Relaxed point defects in Zn4B6O13 (I-43m)

Each is one defect in a periodic cell, named by the atoms that it adds and removes. Nearby atoms may have rearranged, and its site needn't be the most stable one. Unless it was free, the lattice is the bulk crystal's, which may come from another functional.

O in place of one Zn atom (B24O53Zn15, charge +2), loosely relaxed in r2SCAN:
92
Lattice="-7.4626 -7.4626 0 -7.4626 0 -7.4626 0 -7.4626 -7.4626" pbc="T T T"
O -13.852 -13.853 -13.877
Zn -8.603 -8.602 -13.782
O -6.756 -6.754 -12.795
Zn -10.041 -12.328 -12.324
Zn -12.322 -10.047 -12.32
O -8.501 -8.502 -11.821
O -11.192 -11.201 -11.183
B -7.471 -9.348 -11.2
B -9.345 -7.472 -11.199
B -5.331 -7.791 -11.027
B -7.79 -5.331 -11.026
O -6.416 -8.472 -10.544
O -8.469 -6.418 -10.542
O -4.752 -6.855 -10.19
O -6.851 -4.753 -10.191
Zn -12.317 -12.32 -10.054
Zn -10.051 -10.052 -10.058
O -8.08 -10.133 -10.14
O -10.128 -8.081 -10.138
B -7.448 -11.19 -9.328
B -3.672 -7.462 -9.284
B -11.187 -7.448 -9.329
B -7.462 -3.674 -9.285
Zn -8.583 -13.745 -8.619
Zn -13.738 -8.585 -8.618
O -8.485 -11.816 -8.491
O -6.408 -10.563 -8.494
Zn -6.321 -8.615 -8.51
O -11.808 -8.49 -8.495
O -4.355 -8.492 -8.501
O -10.558 -6.41 -8.493
O -3.085 -6.398 -8.512
Zn -8.611 -6.323 -8.508
O -8.489 -4.36 -8.5
O -6.395 -3.09 -8.514
O -10.124 -10.127 -8.1
O -4.791 -4.791 -8.114
B -9.322 -11.178 -7.468
B -5.581 -11.204 -7.457
B -11.176 -9.326 -7.467
B -3.725 -9.332 -7.453
B -11.203 -5.584 -7.457
B -3.731 -5.59 -7.472
B -9.329 -3.726 -7.454
B -5.589 -3.732 -7.471
O -7.448 -7.455 -7.438
O -4.778 -10.145 -6.818
O -10.142 -4.78 -6.823
O -2.694 -4.753 -6.848
O -4.751 -2.697 -6.844
O -6.393 -11.778 -6.35
O -8.499 -10.55 -6.411
O -10.548 -8.504 -6.409
O -3.092 -8.506 -6.416
O -11.775 -6.4 -6.356
O -4.345 -6.403 -6.411
O -6.402 -4.348 -6.413
O -8.504 -3.091 -6.418
Zn -8.586 -8.589 -6.309
Zn -6.31 -6.312 -6.307
B -7.471 -11.152 -5.581
B -11.154 -7.474 -5.584
B -3.729 -7.467 -5.598
B -7.465 -3.728 -5.6
Zn -2.719 -4.88 -4.927
Zn -4.876 -2.723 -4.924
O -4.768 -8.092 -4.777
O -2.673 -6.826 -4.771
O -8.085 -4.769 -4.78
O -0.686 -4.764 -4.758
O -6.822 -2.676 -4.77
O -4.766 -0.689 -4.759
O -6.831 -10.157 -4.745
O -10.157 -6.839 -4.746
O -8.498 -8.5 -4.356
O -6.404 -6.406 -4.358
B -7.457 -9.304 -3.714
B -9.303 -7.459 -3.714
B -5.585 -7.452 -3.733
B -7.451 -5.587 -3.733
O -3.724 -3.731 -3.718
O -6.404 -8.499 -3.102
O -8.499 -6.406 -3.101
O -4.757 -6.82 -2.691
O -6.82 -4.76 -2.691
O -0.629 -2.666 -2.663
O -2.664 -0.63 -2.662
Zn -4.87 -4.87 -2.564
Zn -2.59 -2.592 -2.579
O -4.784 -4.785 -0.613
O -2.694 -2.695 -0.627
O -0.131 -0.136 -0.167

O in place of one Zn atom (B24O53Zn15, charge -2), loosely relaxed in r2SCAN:
92
Lattice="-7.4626 -7.4626 0 -7.4626 0 -7.4626 0 -7.4626 -7.4626" pbc="T T T"
Zn -8.603 -8.597 -13.847
Zn -10.169 -12.36 -12.327
Zn -12.371 -10.158 -12.324
O -12.704 -12.692 -11.926
O -8.529 -8.519 -11.878
O -6.288 -6.277 -11.8
O -11.06 -11.053 -11.187
B -7.473 -9.315 -11.243
B -9.325 -7.464 -11.242
B -5.531 -7.471 -11.173
B -7.484 -5.524 -11.17
O -6.465 -8.446 -10.614
O -8.456 -6.459 -10.608
O -8.075 -10.12 -10.172
O -10.13 -8.064 -10.172
Zn -12.31 -12.294 -10.062
O -4.808 -6.888 -10.066
O -6.9 -4.799 -10.064
Zn -10.012 -10 -10.05
B -7.458 -11.181 -9.356
B -11.191 -7.447 -9.356
B -3.735 -7.482 -9.302
B -7.495 -3.726 -9.302
Zn -8.555 -13.764 -8.564
O -6.4 -10.555 -8.57
Zn -13.771 -8.553 -8.566
Zn -6.314 -8.608 -8.64
O -10.558 -6.392 -8.571
Zn -8.608 -6.314 -8.631
O -8.525 -11.798 -8.543
O -11.806 -8.516 -8.544
O -4.363 -8.534 -8.48
O -3.098 -6.428 -8.501
O -8.545 -4.36 -8.48
O -6.439 -3.093 -8.501
O -10.17 -10.157 -8.113
O -4.79 -4.779 -8.112
B -9.341 -11.188 -7.48
B -11.2 -9.33 -7.477
O -7.466 -7.472 -7.488
B -11.25 -5.645 -7.45
B -3.74 -5.61 -7.478
B -5.619 -3.73 -7.476
B -5.653 -11.243 -7.448
B -3.765 -9.363 -7.429
B -9.37 -3.753 -7.431
O -4.812 -10.17 -6.814
O -10.179 -4.8 -6.819
O -2.707 -4.777 -6.846
O -4.787 -2.698 -6.842
O -6.528 -11.801 -6.512
O -11.81 -6.518 -6.514
O -8.57 -10.555 -6.416
O -10.563 -8.557 -6.415
O -3.123 -8.53 -6.4
O -4.382 -6.427 -6.429
O -6.436 -4.374 -6.428
O -8.539 -3.114 -6.4
Zn -8.608 -8.604 -6.318
Zn -6.34 -6.331 -6.329
B -7.455 -11.209 -5.653
B -11.221 -7.445 -5.653
B -3.756 -7.486 -5.6
B -7.494 -3.744 -5.599
Zn -2.58 -4.855 -4.893
Zn -4.859 -2.577 -4.887
O -6.854 -10.13 -4.804
O -4.8 -8.116 -4.788
O -10.14 -6.847 -4.805
O -2.711 -6.819 -4.788
O -8.124 -4.788 -4.789
O -6.825 -2.7 -4.786
O -0.642 -4.737 -4.741
O -4.744 -0.638 -4.739
O -8.517 -8.505 -4.359
O -6.453 -6.442 -4.377
B -7.472 -9.338 -3.738
B -9.347 -7.46 -3.737
B -5.615 -7.488 -3.746
B -7.499 -5.604 -3.745
O -3.728 -3.731 -3.734
O -6.423 -8.527 -3.103
O -8.537 -6.412 -3.1
O -4.785 -6.832 -2.72
O -6.841 -4.773 -2.721
O -0.65 -2.696 -2.688
O -2.706 -0.638 -2.688
Zn -4.878 -4.869 -2.564
Zn -2.601 -2.589 -2.563
O -4.778 -4.77 -0.642
O -2.718 -2.707 -0.609
O -0.175 -0.173 -0.181

O in place of one Zn atom (B24O53Zn15, charge -4), loosely relaxed in r2SCAN:
92
Lattice="-7.4626 -7.4626 0 -7.4626 0 -7.4626 0 -7.4626 -7.4626" pbc="T T T"
Zn -8.645 -8.628 -13.715
Zn -10.231 -12.205 -12.289
Zn -12.226 -10.243 -12.286
O -10.314 -10.293 -11.853
O -8.445 -8.433 -11.793
O -6.522 -6.511 -11.779
O -12.078 -12.088 -11.735
B -7.477 -9.339 -11.179
B -9.348 -7.465 -11.177
B -5.653 -7.443 -11.217
B -7.455 -5.641 -11.217
O -6.373 -8.603 -10.57
O -8.612 -6.362 -10.565
Zn -10.09 -10.075 -10.066
O -8.084 -10.131 -10.112
O -10.137 -8.071 -10.107
O -4.861 -6.895 -10.083
O -6.905 -4.844 -10.086
Zn -12.391 -12.382 -10.001
B -7.478 -11.196 -9.336
B -11.206 -7.465 -9.335
B -3.782 -7.483 -9.339
B -7.495 -3.771 -9.338
Zn -8.599 -13.819 -8.563
Zn -13.821 -8.595 -8.567
Zn -6.325 -8.642 -8.622
Zn -8.646 -6.329 -8.614
O -8.539 -11.846 -8.525
O -6.429 -10.59 -8.53
O -11.851 -8.531 -8.527
O -4.376 -8.548 -8.523
O -10.594 -6.418 -8.528
O -3.135 -6.433 -8.512
O -8.557 -4.376 -8.521
O -6.444 -3.128 -8.511
O -10.196 -10.188 -8.132
O -4.799 -4.788 -8.093
B -9.348 -11.214 -7.474
B -3.774 -9.353 -7.45
B -11.224 -9.34 -7.473
O -7.479 -7.486 -7.488
B -3.756 -5.622 -7.468
B -9.362 -3.764 -7.451
B -5.633 -3.747 -7.466
B -5.644 -11.235 -7.42
B -11.246 -5.632 -7.421
O -4.829 -10.133 -6.839
O -10.141 -4.819 -6.841
O -2.716 -4.797 -6.831
O -4.806 -2.708 -6.829
O -6.477 -11.824 -6.463
O -3.136 -8.474 -6.471
O -11.831 -6.467 -6.463
O -8.484 -3.123 -6.472
O -8.556 -10.567 -6.439
O -10.578 -8.547 -6.44
O -4.406 -6.422 -6.423
O -6.433 -4.4 -6.423
Zn -8.629 -8.616 -6.313
Zn -6.365 -6.362 -6.314
B -7.424 -11.228 -5.629
B -3.781 -7.506 -5.602
B -11.237 -7.413 -5.628
B -7.513 -3.768 -5.605
Zn -2.556 -4.899 -4.856
Zn -4.911 -2.543 -4.855
O -6.849 -10.116 -4.823
O -4.842 -8.115 -4.815
O -2.744 -6.862 -4.773
O -10.121 -6.841 -4.829
O -8.121 -4.83 -4.815
O -0.635 -4.748 -4.756
O -6.871 -2.732 -4.775
O -4.754 -0.625 -4.75
O -8.523 -8.514 -4.363
O -6.456 -6.446 -4.366
B -7.46 -9.354 -3.761
B -5.617 -7.504 -3.753
B -9.365 -7.45 -3.763
B -7.512 -5.61 -3.752
O -3.749 -3.74 -3.736
O -6.433 -8.53 -3.098
O -8.54 -6.424 -3.097
O -4.786 -6.843 -2.721
O -6.853 -4.779 -2.718
O -0.645 -2.717 -2.711
O -2.73 -0.634 -2.715
Zn -2.599 -2.587 -2.573
Zn -4.889 -4.88 -2.546
O -4.768 -4.757 -0.631
O -2.724 -2.715 -0.621
O -0.254 -0.255 -0.176

O in place of one Zn atom (B24O53Zn15, charge +1, atomic moments summing to 0.9 μB), loosely relaxed in r2SCAN:
92
Lattice="-7.4626 -7.4626 0 -7.4626 0 -7.4626 0 -7.4626 -7.4626" pbc="T T T"
O -14.064 -14.027 -13.999
Zn -8.634 -8.637 -13.756
O -6.87 -6.861 -12.854
Zn -10.061 -12.34 -12.338
Zn -12.334 -10.064 -12.335
O -8.522 -8.523 -11.81
O -11.184 -11.192 -11.181
B -7.468 -9.345 -11.195
B -9.342 -7.469 -11.194
B -5.318 -7.786 -11.042
B -7.784 -5.32 -11.04
O -6.414 -8.46 -10.556
O -8.457 -6.416 -10.553
O -4.75 -6.844 -10.195
O -6.841 -4.752 -10.194
Zn -12.314 -12.317 -10.064
O -8.069 -10.13 -10.132
Zn -10.043 -10.045 -10.058
O -10.127 -8.072 -10.132
B -7.439 -11.191 -9.316
B -3.675 -7.457 -9.289
B -11.187 -7.44 -9.316
B -7.456 -3.677 -9.289
Zn -8.596 -13.739 -8.623
Zn -13.729 -8.598 -8.624
O -8.492 -11.817 -8.501
O -6.403 -10.567 -8.489
Zn -6.32 -8.631 -8.515
O -11.808 -8.498 -8.505
O -4.353 -8.488 -8.509
O -10.56 -6.406 -8.489
O -3.094 -6.392 -8.511
Zn -8.625 -6.325 -8.512
O -8.485 -4.359 -8.508
O -6.39 -3.098 -8.512
O -10.126 -10.13 -8.102
O -4.786 -4.787 -8.116
B -9.308 -11.17 -7.466
B -11.167 -9.313 -7.465
B -3.727 -9.328 -7.452
B -3.73 -5.584 -7.469
B -9.325 -3.729 -7.453
B -5.582 -3.731 -7.468
B -5.597 -11.214 -7.407
O -7.443 -7.451 -7.445
B -11.213 -5.602 -7.407
O -4.769 -10.123 -6.82
O -10.12 -4.772 -6.825
O -2.689 -4.751 -6.847
O -4.748 -2.693 -6.844
O -8.495 -10.536 -6.419
O -10.535 -8.499 -6.418
O -3.097 -8.488 -6.42
O -4.346 -6.394 -6.407
O -6.392 -4.349 -6.407
O -8.487 -3.099 -6.422
O -6.382 -11.76 -6.33
Zn -8.584 -8.585 -6.298
O -11.759 -6.388 -6.336
Zn -6.312 -6.313 -6.31
B -7.433 -11.14 -5.603
B -3.73 -7.459 -5.593
B -11.142 -7.435 -5.607
B -7.457 -3.731 -5.594
Zn -2.694 -4.869 -4.923
Zn -4.864 -2.699 -4.92
O -4.762 -8.09 -4.771
O -2.67 -6.823 -4.768
O -8.084 -4.764 -4.772
O -6.818 -2.673 -4.767
O -6.829 -10.123 -4.742
O -10.123 -6.835 -4.744
O -0.696 -4.72 -4.738
O -4.722 -0.701 -4.74
O -6.399 -6.401 -4.362
O -8.496 -8.497 -4.344
B -7.449 -9.298 -3.714
B -9.297 -7.451 -3.713
B -5.58 -7.445 -3.729
B -7.444 -5.582 -3.729
O -3.725 -3.733 -3.712
O -6.401 -8.485 -3.096
O -8.483 -6.404 -3.094
O -4.753 -6.813 -2.69
O -6.812 -4.755 -2.69
O -0.618 -2.657 -2.653
O -2.655 -0.621 -2.653
Zn -2.585 -2.588 -2.583
Zn -4.861 -4.863 -2.525
O -4.771 -4.773 -0.587
O -2.679 -2.681 -0.623
O -0.218 -0.228 -0.216

O in place of one Zn atom (B24O53Zn15, charge -1, atomic moments summing to 0.9 μB), loosely relaxed in r2SCAN:
92
Lattice="-7.4626 -7.4626 0 -7.4626 0 -7.4626 0 -7.4626 -7.4626" pbc="T T T"
Zn -8.597 -8.586 -13.835
Zn -10.09 -12.338 -12.341
Zn -12.349 -10.082 -12.336
O -12.847 -12.845 -12.077
O -8.513 -8.502 -11.864
O -6.355 -6.349 -11.804
O -11.147 -11.142 -11.173
B -7.479 -9.326 -11.229
B -9.335 -7.468 -11.228
B -5.519 -7.541 -11.158
B -7.549 -5.511 -11.158
O -6.449 -8.474 -10.584
O -8.481 -6.441 -10.58
O -8.094 -10.132 -10.171
O -10.143 -8.08 -10.169
Zn -12.313 -12.307 -10.065
Zn -10.043 -10.029 -10.054
O -4.791 -6.851 -10.111
O -6.858 -4.78 -10.113
B -7.47 -11.189 -9.347
B -11.201 -7.456 -9.347
B -3.723 -7.468 -9.308
B -7.479 -3.715 -9.309
Zn -8.554 -13.774 -8.559
Zn -13.777 -8.553 -8.566
Zn -6.32 -8.607 -8.602
Zn -8.617 -6.316 -8.599
O -8.531 -11.812 -8.541
O -6.418 -10.554 -8.548
O -11.817 -8.519 -8.541
O -4.365 -8.513 -8.491
O -10.564 -6.407 -8.543
O -3.1 -6.415 -8.511
O -8.522 -4.361 -8.491
O -6.424 -3.097 -8.512
O -10.158 -10.146 -8.111
O -4.792 -4.782 -8.118
B -9.335 -11.187 -7.483
B -5.641 -11.23 -7.453
B -11.199 -9.325 -7.481
O -7.471 -7.465 -7.477
B -11.242 -5.627 -7.453
B -3.74 -5.603 -7.479
B -5.612 -3.73 -7.477
B -3.753 -9.348 -7.442
B -9.356 -3.742 -7.444
O -2.706 -4.768 -6.852
O -4.805 -10.159 -6.822
O -10.168 -4.794 -6.827
O -4.777 -2.697 -6.847
O -6.5 -11.809 -6.485
O -11.819 -6.485 -6.479
O -8.545 -10.553 -6.423
O -10.562 -8.531 -6.424
O -3.118 -8.525 -6.402
O -4.377 -6.423 -6.43
O -6.432 -4.37 -6.43
O -8.535 -3.108 -6.403
Zn -8.608 -8.605 -6.318
Zn -6.332 -6.329 -6.326
B -7.456 -11.198 -5.641
B -3.747 -7.475 -5.604
B -11.208 -7.447 -5.636
B -7.484 -3.736 -5.605
Zn -2.609 -4.861 -4.905
Zn -4.866 -2.604 -4.901
O -6.84 -10.145 -4.788
O -4.794 -8.101 -4.786
O -10.154 -6.831 -4.788
O -2.702 -6.823 -4.785
O -8.108 -4.784 -4.788
O -6.83 -2.692 -4.785
O -0.656 -4.738 -4.747
O -4.744 -0.652 -4.744
O -8.512 -8.5 -4.362
O -6.443 -6.431 -4.373
B -7.466 -9.33 -3.735
B -9.339 -7.454 -3.733
B -5.613 -7.474 -3.739
B -7.485 -5.603 -3.737
O -3.73 -3.73 -3.737
O -6.413 -8.524 -3.105
O -8.534 -6.403 -3.1
O -4.783 -6.829 -2.71
O -6.841 -4.772 -2.709
O -0.642 -2.691 -2.69
O -2.7 -0.632 -2.689
Zn -4.876 -4.864 -2.565
Zn -2.598 -2.587 -2.576
O -4.774 -4.762 -0.637
O -2.711 -2.701 -0.619
O -0.16 -0.162 -0.163

O in place of one Zn atom (B24O53Zn15, charge -3, atomic moments summing to 0.9 μB), loosely relaxed in r2SCAN:
92
Lattice="-7.4626 -7.4626 0 -7.4626 0 -7.4626 0 -7.4626 -7.4626" pbc="T T T"
Zn -8.612 -8.607 -13.771
Zn -10.161 -12.306 -12.341
Zn -12.312 -10.157 -12.34
O -10.444 -10.438 -11.753
O -8.508 -8.498 -11.823
O -6.466 -6.456 -11.79
O -11.989 -11.982 -11.703
B -7.484 -9.343 -11.197
B -9.352 -7.475 -11.194
B -5.648 -7.448 -11.23
B -7.459 -5.638 -11.229
O -6.421 -8.56 -10.58
O -8.569 -6.413 -10.575
O -8.083 -10.143 -10.126
O -10.153 -8.074 -10.124
O -4.838 -6.897 -10.103
O -6.909 -4.826 -10.103
Zn -12.436 -12.426 -9.982
Zn -10.046 -10.041 -9.994
B -7.476 -11.206 -9.334
B -11.215 -7.465 -9.334
B -3.767 -7.486 -9.335
B -7.5 -3.757 -9.335
Zn -8.591 -13.808 -8.571
Zn -13.816 -8.587 -8.577
Zn -6.326 -8.642 -8.63
Zn -8.646 -6.327 -8.625
O -8.545 -11.844 -8.53
O -6.434 -10.59 -8.528
O -11.85 -8.536 -8.531
O -4.374 -8.538 -8.515
O -10.596 -6.424 -8.527
O -3.128 -6.428 -8.518
O -8.551 -4.373 -8.515
O -6.44 -3.122 -8.518
O -10.2 -10.189 -8.1
O -4.793 -4.781 -8.09
B -9.345 -11.222 -7.465
B -3.764 -9.351 -7.452
B -11.234 -9.336 -7.464
O -7.481 -7.484 -7.49
B -3.75 -5.624 -7.468
B -9.361 -3.755 -7.454
B -5.635 -3.74 -7.467
B -5.644 -11.24 -7.425
B -11.251 -5.635 -7.426
O -4.82 -10.137 -6.847
O -10.147 -4.811 -6.85
O -2.711 -4.804 -6.829
O -4.815 -2.702 -6.826
O -6.463 -11.817 -6.445
O -8.553 -10.569 -6.437
O -10.58 -8.543 -6.437
O -3.128 -8.494 -6.446
O -11.828 -6.453 -6.445
O -4.404 -6.428 -6.43
O -6.438 -4.396 -6.429
O -8.504 -3.119 -6.447
Zn -8.627 -8.617 -6.316
Zn -6.363 -6.358 -6.317
B -7.439 -11.232 -5.633
B -3.773 -7.496 -5.606
B -11.244 -7.43 -5.633
B -7.505 -3.762 -5.607
Zn -2.568 -4.893 -4.855
Zn -4.899 -2.561 -4.852
O -6.857 -10.126 -4.811
O -4.829 -8.111 -4.807
O -10.136 -6.85 -4.812
O -2.738 -6.856 -4.775
O -8.117 -4.82 -4.808
O -0.644 -4.753 -4.757
O -6.862 -2.729 -4.775
O -4.762 -0.637 -4.755
O -8.524 -8.512 -4.364
O -6.455 -6.444 -4.366
B -7.471 -9.349 -3.753
B -9.359 -7.459 -3.752
B -5.619 -7.495 -3.748
B -7.505 -5.61 -3.746
O -3.747 -3.743 -3.73
O -6.433 -8.53 -3.106
O -8.54 -6.422 -3.101
O -4.795 -6.84 -2.713
O -6.85 -4.785 -2.712
O -0.651 -2.707 -2.703
O -2.718 -0.639 -2.703
Zn -2.605 -2.591 -2.574
Zn -4.889 -4.88 -2.547
O -4.774 -4.763 -0.631
O -2.717 -2.707 -0.626
O -0.226 -0.223 -0.189

O in place of one B atom (B23O53Zn16, charge +1), loosely relaxed in r2SCAN:
92
Lattice="-7.4626 -7.4626 0 -7.4626 0 -7.4626 0 -7.4626 -7.4626" pbc="T T T"
Zn -13.78 -13.888 -13.771
Zn -8.576 -8.596 -13.804
Zn -10.046 -12.329 -12.293
Zn -12.396 -10.075 -12.165
O -8.536 -8.491 -11.867
O -6.485 -6.429 -11.81
O -11.203 -11.214 -11.161
B -7.507 -9.325 -11.248
B -9.348 -7.468 -11.196
B -5.646 -7.461 -11.2
B -7.514 -5.603 -11.145
O -6.481 -8.495 -10.586
O -8.537 -6.444 -10.524
O -8.181 -10.195 -10.27
O -10.169 -8.103 -10.157
O -4.821 -6.85 -10.137
O -6.843 -4.787 -10.123
Zn -12.353 -12.36 -10.046
Zn -10.105 -10.05 -10.019
B -7.485 -11.181 -9.433
B -11.197 -7.464 -9.333
B -3.744 -7.461 -9.342
B -7.459 -3.726 -9.31
O -6.416 -10.36 -8.903
Zn -8.593 -13.764 -8.62
Zn -13.776 -8.61 -8.599
Zn -6.34 -8.473 -8.635
Zn -8.575 -6.323 -8.582
O -8.433 -11.808 -8.501
O -11.814 -8.507 -8.503
O -4.363 -8.51 -8.489
O -10.545 -6.418 -8.506
O -3.095 -6.424 -8.528
O -8.502 -4.371 -8.497
O -6.401 -3.1 -8.507
O -10.102 -10.133 -8.067
O -4.753 -4.772 -8.098
B -9.273 -11.195 -7.46
B -3.629 -9.274 -7.526
B -3.713 -5.599 -7.478
B -9.304 -3.733 -7.462
B -5.576 -3.731 -7.465
O -5.442 -11.151 -7.437
B -11.174 -9.327 -7.449
O -7.46 -7.45 -7.431
B -11.107 -5.63 -7.423
O -2.641 -4.795 -6.857
O -4.674 -10.198 -6.757
O -10.123 -4.774 -6.803
O -4.752 -2.692 -6.83
O -8.437 -10.583 -6.417
O -10.556 -8.499 -6.402
O -3.096 -8.528 -6.419
O -11.817 -6.408 -6.437
O -4.351 -6.427 -6.429
O -6.402 -4.359 -6.424
O -8.5 -3.086 -6.436
Zn -8.594 -8.622 -6.308
Zn -6.312 -6.309 -6.318
O -6.406 -12.009 -5.996
B -11.205 -7.458 -5.591
B -3.74 -7.47 -5.596
B -7.458 -3.731 -5.618
B -7.491 -11.207 -5.481
Zn -2.655 -4.885 -4.906
Zn -4.885 -2.56 -4.881
O -4.785 -8.122 -4.78
O -10.183 -6.821 -4.764
O -2.707 -6.834 -4.776
O -8.092 -4.792 -4.815
O -6.837 -2.674 -4.808
O -4.818 -0.609 -4.793
O -6.855 -10.116 -4.728
O -0.731 -4.726 -4.648
O -6.422 -6.433 -4.372
O -8.532 -8.501 -4.349
B -7.483 -5.616 -3.762
O -3.74 -3.708 -3.77
B -7.486 -9.297 -3.696
B -9.357 -7.46 -3.731
B -5.6 -7.459 -3.73
O -6.425 -8.483 -3.084
O -8.531 -6.416 -3.113
O -4.773 -6.808 -2.69
O -6.846 -4.799 -2.729
Zn -4.921 -4.846 -2.73
O -2.721 -0.639 -2.697
O -0.632 -2.66 -2.644
Zn -2.588 -2.599 -2.64
O -4.615 -4.773 -0.75
O -2.67 -2.688 -0.66
O -7.461 -7.462 -0.025

O in place of one B atom (B23O53Zn16, charge +3), loosely relaxed in r2SCAN:
92
Lattice="-7.4626 -7.4626 0 -7.4626 0 -7.4626 0 -7.4626 -7.4626" pbc="T T T"
Zn -13.752 -14.014 -13.776
Zn -8.595 -8.619 -13.76
Zn -10.045 -12.329 -12.291
Zn -12.377 -10.04 -12.105
O -8.516 -8.544 -11.792
O -6.401 -6.433 -11.838
B -7.402 -9.289 -11.209
B -9.329 -7.462 -11.189
B -5.566 -7.455 -11.202
B -7.418 -5.623 -11.188
O -11.166 -11.187 -11.143
O -6.397 -8.477 -10.562
O -8.506 -6.397 -10.587
O -6.81 -4.777 -10.184
O -8.046 -10.088 -10.068
O -10.141 -8.058 -10.124
O -4.773 -6.839 -10.134
Zn -12.315 -12.337 -10.015
Zn -10.118 -9.998 -10.015
B -7.561 -11.314 -9.341
B -3.709 -7.463 -9.344
B -11.215 -7.436 -9.329
B -7.446 -3.737 -9.342
O -6.7 -10.314 -8.711
Zn -8.613 -13.854 -8.595
Zn -13.791 -8.639 -8.614
Zn -6.286 -8.342 -8.624
Zn -8.608 -6.306 -8.621
O -8.557 -11.872 -8.509
O -4.351 -8.55 -8.506
O -11.83 -8.474 -8.513
O -3.099 -6.447 -8.491
O -10.593 -6.338 -8.528
O -8.48 -4.369 -8.506
O -6.4 -3.117 -8.529
O -10.161 -10.146 -8.097
O -4.78 -4.796 -8.076
B -9.369 -11.197 -7.461
B -11.2 -9.307 -7.468
B -3.588 -9.269 -7.548
O -7.482 -7.401 -7.456
B -3.738 -5.615 -7.456
B -9.268 -3.731 -7.46
B -5.591 -3.73 -7.461
O -7.478 -0.06 -7.468
O -5.477 -11.171 -7.446
B -11.085 -5.62 -7.391
O -10.12 -4.758 -6.805
O -2.702 -4.779 -6.824
O -4.779 -2.664 -6.847
O -4.718 -10.273 -6.739
O -8.538 -10.531 -6.429
O -3.119 -8.576 -6.405
O -10.558 -8.473 -6.439
O -11.812 -6.37 -6.417
O -4.365 -6.449 -6.413
O -6.399 -4.344 -6.392
O -8.476 -3.091 -6.418
O -6.63 -12.042 -6.259
Zn -8.608 -8.553 -6.337
Zn -6.327 -6.285 -6.317
B -7.548 -11.105 -5.583
B -11.171 -7.452 -5.592
B -3.748 -7.484 -5.597
B -7.443 -3.724 -5.581
Zn -2.646 -4.923 -4.898
Zn -4.841 -2.582 -4.906
O -6.846 -10.13 -4.811
O -4.78 -8.114 -4.772
O -2.675 -6.868 -4.797
O -10.151 -6.817 -4.771
O -0.604 -4.818 -4.839
O -4.773 -0.617 -4.8
O -8.094 -4.75 -4.742
O -6.805 -2.684 -4.739
O -8.514 -8.504 -4.374
O -6.417 -6.41 -4.361
O -3.713 -3.739 -3.773
B -7.482 -9.309 -3.734
B -9.332 -7.465 -3.736
B -5.613 -7.463 -3.735
B -7.483 -5.624 -3.735
O -6.414 -8.52 -3.109
O -8.512 -6.43 -3.094
Zn -4.918 -4.881 -2.795
O -4.785 -6.813 -2.698
O -6.851 -4.804 -2.654
O -0.63 -2.707 -2.715
O -2.691 -0.646 -2.694
Zn -2.579 -2.599 -2.639
O -4.71 -4.693 -0.713
O -2.655 -2.695 -0.657

O in place of one B atom (B23O53Zn16, charge -1), loosely relaxed in r2SCAN:
92
Lattice="-7.4626 -7.4626 0 -7.4626 0 -7.4626 0 -7.4626 -7.4626" pbc="T T T"
O -14.886 -14.884 -14.894
Zn -13.826 -13.684 -13.705
Zn -8.547 -8.583 -13.748
Zn -12.445 -10.28 -12.57
Zn -10.093 -12.319 -12.335
O -8.482 -8.483 -11.793
O -6.56 -6.49 -11.742
O -11.21 -11.186 -11.214
B -7.452 -9.331 -11.17
B -5.659 -7.467 -11.153
B -9.33 -7.463 -11.141
B -7.54 -5.608 -11.096
O -6.389 -8.576 -10.493
O -8.55 -6.44 -10.453
O -8.129 -10.204 -10.192
O -4.785 -6.767 -10.205
Zn -12.386 -12.283 -10.096
Zn -10.107 -10.08 -10.057
O -10.144 -8.141 -10.134
O -6.871 -4.771 -10.074
B -7.515 -11.298 -9.484
B -3.733 -7.382 -9.393
B -11.169 -7.494 -9.328
B -7.506 -3.702 -9.278
O -6.323 -10.716 -8.8
Zn -8.586 -13.847 -8.638
O -8.469 -11.879 -8.555
Zn -13.756 -8.577 -8.56
O -4.288 -8.394 -8.578
O -3.079 -6.341 -8.573
O -11.794 -8.547 -8.507
O -10.503 -6.467 -8.494
Zn -8.538 -6.335 -8.518
O -8.546 -4.353 -8.464
O -6.435 -3.077 -8.472
Zn -6.159 -8.792 -8.303
O -10.073 -10.154 -8.071
O -4.764 -4.758 -8.111
O -5.866 -11.727 -7.903
B -9.238 -11.226 -7.465
B -11.156 -9.355 -7.453
B -11.167 -5.624 -7.508
B -3.703 -5.576 -7.486
B -5.59 -3.734 -7.463
B -3.741 -9.172 -7.436
O -7.439 -7.532 -7.433
B -9.379 -3.691 -7.445
O -4.89 -9.705 -6.878
O -2.635 -4.783 -6.848
O -10.22 -4.743 -6.828
O -4.743 -2.714 -6.826
O -8.349 -10.649 -6.453
O -11.871 -6.428 -6.519
O -10.559 -8.517 -6.408
O -2.991 -8.364 -6.449
Zn -6.284 -6.358 -6.364
O -4.332 -6.378 -6.404
O -6.416 -4.373 -6.428
O -8.53 -3.085 -6.397
Zn -8.572 -8.704 -6.298
O -6.221 -11.887 -5.727
B -3.706 -7.457 -5.56
B -11.241 -7.449 -5.638
B -7.477 -3.748 -5.617
B -7.401 -11.24 -5.375
Zn -2.635 -4.861 -4.897
O -8.116 -4.834 -4.862
Zn -4.886 -2.535 -4.878
O -4.736 -8.133 -4.752
O -10.204 -6.807 -4.829
O -6.838 -2.711 -4.772
O -4.846 -0.592 -4.814
O -6.905 -10.068 -4.65
O -2.699 -6.805 -4.7
O -0.757 -4.72 -4.585
O -8.561 -8.492 -4.363
O -6.412 -6.475 -4.416
B -9.382 -7.45 -3.785
B -7.495 -5.672 -3.826
O -3.74 -3.677 -3.784
B -7.515 -9.274 -3.655
B -5.576 -7.523 -3.744
O -8.551 -6.42 -3.156
O -6.472 -8.446 -3.038
Zn -4.905 -4.947 -2.905
O -6.865 -4.852 -2.82
O -4.76 -6.868 -2.688
O -2.72 -0.593 -2.746
O -0.682 -2.625 -2.592
Zn -2.664 -2.561 -2.534
O -4.577 -4.797 -0.98
O -2.709 -2.633 -0.586
